Relaxed structures: Pbam Ti9Se2(010) on Fdd2 TiP2S6(110)

6 cells of Ti9Se2(010) on 1 of TiP2S6(110), with [100] along [1-10]; the film is strained by +1.2% and −1.1% in the plane and −0.1% along its normal. The learned potential PET-MAD placed the film on the substrate, for up to three pairs of terminations. DFT then relaxed up to 6 Å on each side of the interface, with the rest of the substrate held and the rest of the film rigid, and the same atoms of each slab alone.

The interface (24 P, 72 S, 24 Se and 120 Ti atoms), relaxed in r2SCAN+rVV10:
240
Lattice="6.7234 0 0 0 21.0637 0 0 0 48" pbc="T T F"
S 5.022 15.742 6.926
S 4.814 12.388 7.162
S 1.912 14.223 7.176
P 3.812 14.361 7.503
S 1.493 6.889 7.592
S 1.944 10.344 7.59
S 4.95 8.815 7.651
P 1.526 8.688 8.63
Ti 4.107 10.923 8.639
P 6.114 8.797 9.276
P 4.075 14.108 9.726
Ti 1.368 6.149 9.789
S 0.266 4.04 10.155
S 2.817 1.65 10.324
S 5.829 10.479 10.313
S 3.133 12.355 10.265
S 6.043 14.176 10.293
S 3.351 4.986 10.367
S 5.968 7.073 10.389
S 2.458 8.289 10.38
S 0.046 20.786 10.464
S 6.518 17.447 10.614
S 3.131 19.415 10.601
S 3.189 15.631 10.737
P 2.095 3.449 10.825
P 6.372 19.184 11.629
Ti 5.274 15.76 11.899
Ti 1.937 21.037 11.973
P 4.254 19.194 12.266
P 2.033 3.409 13.05
S 0.65 15.524 13.229
S 4.094 17.452 13.264
S 0.743 19.42 13.323
S 3.872 20.79 13.433
S 3.992 3.622 13.486
S 0.572 12.186 13.497
S 1.149 1.654 13.551
S 4.572 10.259 13.616
S 4.451 14.154 13.562
S 0.977 8.888 13.725
S 1.07 4.993 13.819
S 4.35 6.92 13.784
P 6.41 13.94 13.999
P 4.195 8.674 14.79
Ti 3.138 5.261 15.095
Ti 6.5 10.526 15.095
P 2.082 8.674 15.401
P 6.59 13.94 16.192
S 5.207 4.993 16.371
S 1.927 6.92 16.407
S 5.3 8.888 16.465
S 5.128 1.654 16.639
S 1.705 10.259 16.575
S 1.826 14.154 16.628
S 2.284 3.622 16.704
S 5.705 12.186 16.694
S 2.405 20.79 16.758
S 2.183 17.452 16.926
S 5.534 19.42 16.867
S 5.627 15.524 16.961
P 4.244 3.409 17.141
P 2.028 19.206 17.932
Ti 0.972 15.792 18.237
Ti 4.333 21.058 18.237
P 6.638 19.206 18.543
P 4.423 3.409 19.334
S 3.04 15.524 19.514
S 6.484 17.452 19.549
S 3.133 19.42 19.608
S 6.262 20.79 19.717
S 3.538 1.654 19.836
S 6.382 3.622 19.77
S 2.962 12.186 19.781
S 0.118 14.154 19.846
S 0.239 10.259 19.9
S 3.367 8.888 20.009
S 3.46 4.993 20.104
S 0.016 6.92 20.068
P 2.077 13.94 20.283
P 6.568 8.668 21.073
Ti 5.571 5.238 21.377
Ti 2.144 10.515 21.368
P 4.451 8.662 21.711
S 1.029 5.087 22.323
P 1.886 13.973 22.549
S 4.141 17.454 22.49
S 4.342 6.908 22.722
S 0.964 8.873 22.746
S 0.609 15.555 22.812
S 1.173 1.851 22.892
S 4.035 10.249 22.899
S 1.083 12.146 22.915
S 4.944 3.665 23.122
P 0.232 3.627 23.488
S 5.342 20.421 23.572
S 3.539 14.349 23.675
Ti 2.469 16.536 23.879
P 5.069 18.397 24.121
S 1.551 18.839 24.209
Ti 0.618 0.241 24.464
P 0.519 4.688 25.427
P 3.221 18.348 25.396
S 6.496 1.82 25.836
S 2.481 4.073 25.82
S 2.532 0.36 25.962
S 1.99 7.544 26.111
S 1.195 15.84 26.209
Ti 3.306 16.127 27.156
Se 5.068 14.276 27.313
Se 5.097 10.8 27.399
Ti 3.126 2.15 27.456
Ti 3.087 5.763 27.456
Se 5.147 7.339 27.512
Ti 3.156 9.039 27.487
Ti 3.206 19.59 27.514
Se 4.931 3.912 27.644
Ti 3.107 12.516 27.608
Se 5.146 17.756 27.563
Ti 0.801 0.736 27.731
Ti 0.79 3.619 27.682
Se 4.918 0.365 27.816
S 0.89 19.504 27.752
Ti 0.963 14.359 28.105
Ti 1.045 17.288 28.234
Ti 0.989 7.394 28.285
Ti 0.977 10.809 28.327
Ti 5.684 12.597 29.249
Ti 5.716 9.106 29.331
Ti 5.7 15.936 29.308
Ti 5.71 19.578 29.296
Ti 5.623 2.156 29.415
Ti 5.715 5.574 29.355
Ti 3.429 14.418 29.511
Ti 3.442 10.797 29.693
Ti 3.47 7.339 29.751
Ti 3.548 17.809 29.763
Ti 3.42 0.305 29.949
Ti 3.415 3.87 29.866
Ti 1.54 2.135 30.092
Ti 1.543 5.519 30.203
Ti 1.557 19.544 30.191
Ti 1.578 12.648 30.273
Ti 1.536 9.085 30.422
Ti 1.636 16.049 30.587
Ti 6.587 0.329 31.297
Ti 6.56 7.275 31.316
Ti 6.527 10.896 31.295
Ti 6.524 17.852 31.315
Ti 6.563 3.807 31.379
Ti 6.506 14.269 31.359
Ti 4.293 12.603 31.646
Ti 4.315 2.072 31.743
Ti 4.324 5.572 31.712
Ti 4.327 9.081 31.692
Ti 4.32 16.082 31.681
Ti 4.358 19.607 31.713
Ti 2.34 0.306 32.596
Ti 2.34 3.816 32.596
Ti 2.34 7.327 32.596
Ti 2.34 10.838 32.596
Ti 2.34 14.348 32.596
Ti 2.34 17.859 32.596
Se 4.922 0.305 33.502
Se 4.922 3.816 33.502
Se 4.922 7.326 33.502
Se 4.922 10.837 33.502
Se 4.922 14.347 33.502
Se 4.922 17.858 33.502
Ti 0.197 2.045 33.671
Ti 0.197 5.556 33.671
Ti 0.197 9.066 33.671
Ti 0.197 12.577 33.671
Ti 0.197 16.088 33.671
Ti 0.197 19.598 33.671
Ti 3.557 2.043 34.939
Ti 3.557 5.554 34.939
Ti 3.557 9.064 34.939
Ti 3.557 12.575 34.939
Ti 3.557 16.085 34.939
Ti 3.557 19.596 34.939
Se 1.561 0.304 35.109
Se 1.561 3.814 35.109
Se 1.561 7.325 35.109
Se 1.561 10.836 35.109
Se 1.561 14.346 35.109
Se 1.561 17.857 35.109
Ti 5.705 0.312 36.012
Ti 5.705 3.822 36.012
Ti 5.705 7.333 36.012
Ti 5.705 10.844 36.012
Ti 5.705 14.354 36.012
Ti 5.705 17.865 36.012
Ti 0.975 2.06 36.885
Ti 0.975 5.571 36.885
Ti 0.975 9.081 36.885
Ti 0.975 12.592 36.885
Ti 0.975 16.102 36.885
Ti 0.975 19.613 36.885
Ti 3.139 0.306 37.279
Ti 3.139 3.816 37.279
Ti 3.139 7.327 37.279
Ti 3.139 10.838 37.279
Ti 3.139 14.348 37.279
Ti 3.139 17.859 37.279
Ti 4.969 2.059 38.212
Ti 4.969 5.569 38.212
Ti 4.969 9.08 38.212
Ti 4.969 12.591 38.212
Ti 4.969 16.101 38.212
Ti 4.969 19.612 38.212
Ti 0.131 0.305 38.875
Ti 0.131 3.815 38.875
Ti 0.131 7.326 38.875
Ti 0.131 10.836 38.875
Ti 0.131 14.347 38.875
Ti 0.131 17.858 38.875
Ti 2.342 2.067 39.313
Ti 2.342 5.578 39.313
Ti 2.342 9.088 39.313
Ti 2.342 12.599 39.313
Ti 2.342 16.11 39.313
Ti 2.342 19.62 39.313
Ti 4.299 0.307 40.199
Ti 4.299 3.818 40.199
Ti 4.299 7.328 40.199
Ti 4.299 10.839 40.199
Ti 4.299 14.35 40.199
Ti 4.299 17.86 40.199
Ti 6.43 2.065 40.893
Ti 6.43 5.576 40.893
Ti 6.43 9.087 40.893
Ti 6.43 12.597 40.893
Ti 6.43 16.108 40.893
Ti 6.43 19.618 40.893
Se 1.684 0.31 41.128
Se 1.684 3.821 41.128
Se 1.684 7.332 41.128
Se 1.684 10.842 41.128
Se 1.684 14.353 41.128
Se 1.684 17.863 41.128

The strained slab of Pbam Ti9Se2(010) alone (24 Se and 108 Ti atoms), relaxed in r2SCAN+rVV10:
132
Lattice="6.7234 0 0 0 21.0637 0 0 0 26.88" pbc="T T F"
Se 4.982 0.308 6.549
Se 4.98 7.33 6.55
Se 4.983 10.841 6.548
Se 4.99 14.351 6.546
Se 4.989 17.861 6.546
Se 4.98 3.818 6.551
Ti 3.033 2.063 6.839
Ti 3.032 5.574 6.838
Ti 3.034 9.086 6.837
Ti 3.038 12.598 6.834
Ti 3.04 16.107 6.826
Ti 3.037 19.614 6.834
Ti 0.909 0.31 7.511
Ti 0.908 3.815 7.509
Ti 0.908 7.333 7.509
Ti 0.91 10.839 7.513
Ti 0.915 14.362 7.512
Ti 0.915 17.85 7.511
Ti 5.641 2.062 8.411
Ti 5.64 5.575 8.41
Ti 5.641 9.087 8.41
Ti 5.645 12.597 8.408
Ti 5.649 16.107 8.411
Ti 5.644 19.615 8.409
Ti 3.374 0.306 8.868
Ti 3.373 3.821 8.87
Ti 3.374 7.33 8.869
Ti 3.377 10.844 8.866
Ti 3.381 14.353 8.854
Ti 3.381 17.862 8.856
Ti 1.464 2.063 9.543
Ti 1.462 5.575 9.533
Ti 1.466 9.087 9.544
Ti 1.469 12.601 9.536
Ti 1.468 19.61 9.535
Ti 1.476 16.107 9.559
Ti 6.418 0.302 10.441
Ti 6.418 3.821 10.444
Ti 6.417 7.327 10.443
Ti 6.417 10.845 10.441
Ti 6.417 14.347 10.447
Ti 6.417 17.865 10.446
Ti 4.226 2.065 10.829
Ti 4.225 5.576 10.829
Ti 4.226 9.087 10.828
Ti 4.223 12.598 10.827
Ti 4.224 16.108 10.826
Ti 4.223 19.618 10.827
Ti 2.25 0.313 11.743
Ti 2.25 3.824 11.743
Ti 2.25 7.334 11.743
Ti 2.25 10.845 11.743
Ti 2.25 14.356 11.743
Ti 2.25 17.866 11.743
Se 4.831 0.312 12.648
Se 4.831 3.823 12.648
Se 4.831 7.333 12.648
Se 4.831 10.844 12.648
Se 4.831 14.355 12.648
Se 4.831 17.865 12.648
Ti 0.106 2.053 12.817
Ti 0.106 5.563 12.817
Ti 0.106 9.074 12.817
Ti 0.106 12.584 12.817
Ti 0.106 16.095 12.817
Ti 0.106 19.606 12.817
Ti 3.466 2.05 14.085
Ti 3.466 5.561 14.085
Ti 3.466 9.072 14.085
Ti 3.466 12.582 14.085
Ti 3.466 16.093 14.085
Ti 3.466 19.603 14.085
Se 1.47 0.311 14.256
Se 1.47 3.822 14.256
Se 1.47 7.332 14.256
Se 1.47 10.843 14.256
Se 1.47 14.354 14.256
Se 1.47 17.864 14.256
Ti 5.614 0.319 15.159
Ti 5.614 3.83 15.159
Ti 5.614 7.34 15.159
Ti 5.614 10.851 15.159
Ti 5.614 14.362 15.159
Ti 5.614 17.872 15.159
Ti 0.884 2.067 16.031
Ti 0.884 5.578 16.031
Ti 0.884 9.089 16.031
Ti 0.884 12.599 16.031
Ti 0.884 16.11 16.031
Ti 0.884 19.62 16.031
Ti 3.048 0.313 16.425
Ti 3.048 3.824 16.425
Ti 3.048 7.334 16.425
Ti 3.048 10.845 16.425
Ti 3.048 14.356 16.425
Ti 3.048 17.866 16.425
Ti 4.879 2.066 17.358
Ti 4.879 5.577 17.358
Ti 4.879 9.088 17.358
Ti 4.879 12.598 17.358
Ti 4.879 16.109 17.358
Ti 4.879 19.619 17.358
Ti 0.04 0.312 18.021
Ti 0.04 3.823 18.021
Ti 0.04 7.333 18.021
Ti 0.04 10.844 18.021
Ti 0.04 14.354 18.021
Ti 0.04 17.865 18.021
Ti 2.252 2.075 18.46
Ti 2.252 5.585 18.46
Ti 2.252 9.096 18.46
Ti 2.252 12.607 18.46
Ti 2.252 16.117 18.46
Ti 2.252 19.628 18.46
Ti 4.208 0.314 19.345
Ti 4.208 3.825 19.345
Ti 4.208 7.336 19.345
Ti 4.208 10.846 19.345
Ti 4.208 14.357 19.345
Ti 4.208 17.868 19.345
Ti 6.339 2.073 20.039
Ti 6.339 5.583 20.039
Ti 6.339 9.094 20.039
Ti 6.339 12.605 20.039
Ti 6.339 16.115 20.039
Ti 6.339 19.626 20.039
Se 1.593 0.318 20.274
Se 1.593 3.828 20.274
Se 1.593 7.339 20.274
Se 1.593 10.85 20.274
Se 1.593 14.36 20.274
Se 1.593 17.871 20.274
